Relaxed surfaces of LaNaTi2O6 (C2/m)

Miller indices refer to the conventional cell with roughly a = 7.8 Å, b = 7.7 Å, c = 7.8 Å, beta = 90.1°. A slab's termination, or an adsorbate's site, needn't be the most stable one. Unless it was free, the lattice is the bulk crystal's, which may come from another functional.

A (021) slab (6 La, 6 Na, 36 O and 12 Ti atoms), relaxed in r2SCAN with the first 23 atoms held:
60
Lattice="7.7582 0 0 -3.8582 8.6729 0 0 0 25.7098" pbc="T T F"
O 3.9 6.26 11.006
Na 1.951 1.752 11.262
Na 5.828 1.826 11.298
O 0.021 5.99 11.553
O 0.181 3.324 12.037
O -1.938 7.825 11.989
O 1.941 7.722 12.197
Ti 0.027 7.959 12.191
Ti 3.906 7.964 12.181
O 3.835 3.866 12.305
O 3.89 1.082 12.712
La -1.9 5.285 13.005
La 1.942 5.268 12.997
O 0.01 0.797 13.29
O 3.965 6.686 13.696
Ti 0.015 2.593 13.81
Ti 3.894 2.589 13.821
O 5.859 2.83 13.804
O 1.98 2.728 14.012
O -0.14 7.228 13.964
O 0.021 4.562 14.448
Na 1.949 0.127 14.74
Na 5.83 0.054 14.703
Na 2.079 3.42 8.25
Na 5.854 3.589 8.207
O 3.948 7.836 8.202
O 2.19 0.891 8.333
O 5.712 0.992 8.26
O 3.963 4.972 8.656
Ti -0.151 0.876 8.766
Ti 3.911 0.99 8.913
O -0.013 5.623 8.854
O 0.072 2.788 9.094
La 2.045 6.783 9.479
La -1.945 6.86 9.495
O 3.887 2.468 9.876
O 0.111 8.291 10.076
Ti 0.05 4.297 10.387
Ti 3.931 4.361 10.411
O 1.972 4.506 10.365
O 7.546 0.388 10.478
O -1.888 4.403 10.476
O 3.884 4.231 14.93
O 4.093 1.513 15.428
O 1.927 6.106 15.423
O -1.938 5.972 15.519
Ti 3.86 6.22 15.743
O -0.103 2.222 15.761
Ti -0.015 6.269 15.847
O 3.939 8.092 16.027
La 2.006 3.683 16.583
La 5.716 3.781 16.607
O -0.084 7.833 16.794
Ti 0.001 0.887 17.014
O 0.019 4.919 17.117
Ti 4.102 1.005 17.195
O 3.829 5.353 17.258
O 1.661 1.264 17.523
O 5.942 1.1 17.58
O 3.845 2.695 17.774

A (110) slab (4 La, 4 Na, 24 O and 8 Ti atoms), relaxed in r2SCAN:
40
Lattice="5.4568 0 0 0.0149 7.7775 0 0 0 26.4674" pbc="T T F"
O 0.151 1.685 8.049
O 2.363 5.821 8.254
Na 1.255 3.844 8.807
O 4.297 3.907 8.948
La 1.348 0.014 9.15
Ti 4.313 2.053 9.206
Ti 3.796 5.692 9.277
O 3.95 7.715 9.301
O 2.448 2.077 10.117
O 0.245 5.936 10.334
O 5.252 1.863 10.733
O 3.028 5.616 10.909
O 1.594 0.002 11.682
Ti 1.528 2.062 11.791
Ti 1.298 5.725 11.848
La 4.134 7.75 11.884
Na 4.21 3.839 11.985
O 1.205 3.883 12.05
O 2.977 1.894 12.938
O 5.389 6.149 13.118
O 0.199 1.649 13.349
O 2.611 5.904 13.529
O 4.383 3.915 14.417
Na 1.378 3.959 14.482
La 1.455 0.048 14.583
Ti 4.29 2.073 14.62
Ti 4.06 5.737 14.676
O 3.98 0.018 14.785
O 2.56 2.182 15.558
O 0.336 5.936 15.734
O 5.343 1.862 16.133
O 3.14 5.722 16.35
O 1.638 0.083 17.167
Ti 1.792 2.106 17.191
La 4.225 0.007 17.318
Ti 1.275 5.745 17.261
O 1.292 3.891 17.519
Na 4.333 3.954 17.66
O 3.225 1.977 18.214
O 5.438 6.113 18.419
